Relaxed structures: CaCoNi3O8

In CaCoNi3O8, every Ca atom was replaced by Mg, Sr or Ba. Each began in the structure of CaCoNi3O8, and the atoms and the lattice relaxed within its symmetry.

CaCoNi3O8 (R-3m), spin-polarized, relaxed in r2SCAN:
{"group": "R-3m", "cell": {"a": 5.589, "c": 16.464}, "sites": [["Ca", "3a", 0, 0, 0], ["Co", "3b", 0, 0, 0.5], ["Ni", "9d", 0, 0.5, 0.5], ["O", "6c", 0, 0, 0.2235], ["O", "18h", 0.0009, 0.5005, 0.227]]}

CaCoNi3O8 (R-3m), spin-polarized, relaxed in HSE06:
{"group": "R-3m", "cell": {"a": 5.574, "c": 16.588}, "sites": [["Ca", "3a", 0, 0, 0], ["Co", "3b", 0, 0, 0.5], ["Ni", "9d", 0, 0.5, 0.5], ["O", "6c", 0, 0, 0.2216], ["O", "18h", 0.001, 0.5005, 0.7735]]}

MgCoNi3O8 (R-3m), relaxed in HSE06:
{"group": "R-3m", "cell": {"a": 5.546, "c": 14.678}, "sites": [["Co", "3b", 0, 0, 0.5], ["Mg", "3a", 0, 0, 0], ["Ni", "9d", 0, 0.5, 0.5], ["O", "6c", 0, 0, 0.229], ["O", "18h", 0.0062, 0.5031, 0.7653]]}

SrCoNi3O8 (R-3m), spin-polarized, unstable to distortion according to a learned potential, relaxed in r2SCAN:
{"group": "R-3m", "cell": {"a": 5.598, "c": 17.628}, "sites": [["Co", "3b", 0, 0, 0.5], ["Ni", "9d", 0, 0.5, 0.5], ["O", "6c", 0, 0, 0.2201], ["O", "18h", 0.0021, 0.5011, 0.2227], ["Sr", "3a", 0, 0, 0]]}

SrCoNi3O8 (R-3m), spin-polarized, unstable to distortion according to a learned potential, relaxed in HSE06:
{"group": "R-3m", "cell": {"a": 5.583, "c": 17.685}, "sites": [["Co", "3b", 0, 0, 0.5], ["Ni", "9d", 0, 0.5, 0.5], ["O", "6c", 0, 0, 0.2183], ["O", "18h", 0.0004, 0.5002, 0.2225], ["Sr", "3a", 0, 0, 0]]}

BaCoNi3O8 (R-3m), spin-polarized, unstable to distortion according to a learned potential, relaxed in r2SCAN:
{"group": "R-3m", "cell": {"a": 5.608, "c": 18.789}, "sites": [["Ba", "3a", 0, 0, 0], ["Co", "3b", 0, 0, 0.5], ["Ni", "9d", 0, 0.5, 0.5], ["O", "6c", 0, 0, 0.2173], ["O", "18h", 0.0027, 0.5014, 0.2189]]}

BaCoNi3O8 (R-3m), spin-polarized, unstable to distortion according to a learned potential, relaxed in HSE06:
{"group": "R-3m", "cell": {"a": 5.594, "c": 18.813}, "sites": [["Ba", "3a", 0, 0, 0], ["Co", "3b", 0, 0, 0.5], ["Ni", "9d", 0, 0.5, 0.5], ["O", "6c", 0, 0, 0.2154], ["O", "18h", 0.0013, 0.5007, 0.2189]]}

BaCoNi3O8 (R-3m), held on the lattice of CaCoNi3O8, spin-polarized, relaxed in PBEsol:
{"group": "R-3m", "cell": {"a": 5.599, "c": 16.238}, "sites": [["Ba", "3a", 0, 0, 0], ["Co", "3b", 0, 0, 0.5], ["Ni", "9d", 0, 0.5, 0.5], ["O", "6c", 0, 0, 0.2248], ["O", "18h", 0.0123, 0.5061, 0.2241]]}

BaCoNi3O8 (R-3m), held on the lattice of CaCoNi3O8, spin-polarized, relaxed in r2SCAN:
{"group": "R-3m", "cell": {"a": 5.59, "c": 16.465}, "sites": [["Ba", "3a", 0, 0, 0], ["Co", "3b", 0, 0, 0.5], ["Ni", "9d", 0, 0.5, 0.5], ["O", "6c", 0, 0, 0.2244], ["O", "18h", 0.0106, 0.5053, 0.2237]]}

BaCoNi3O8 (R-3m), held on the lattice of CaCoNi3O8, spin-polarized, relaxed in HSE06:
{"group": "R-3m", "cell": {"a": 5.575, "c": 16.586}, "sites": [["Ba", "3a", 0, 0, 0], ["Co", "3b", 0, 0, 0.5], ["Ni", "9d", 0, 0.5, 0.5], ["O", "6c", 0, 0, 0.2222], ["O", "18h", 0.0076, 0.5038, 0.2233]]}
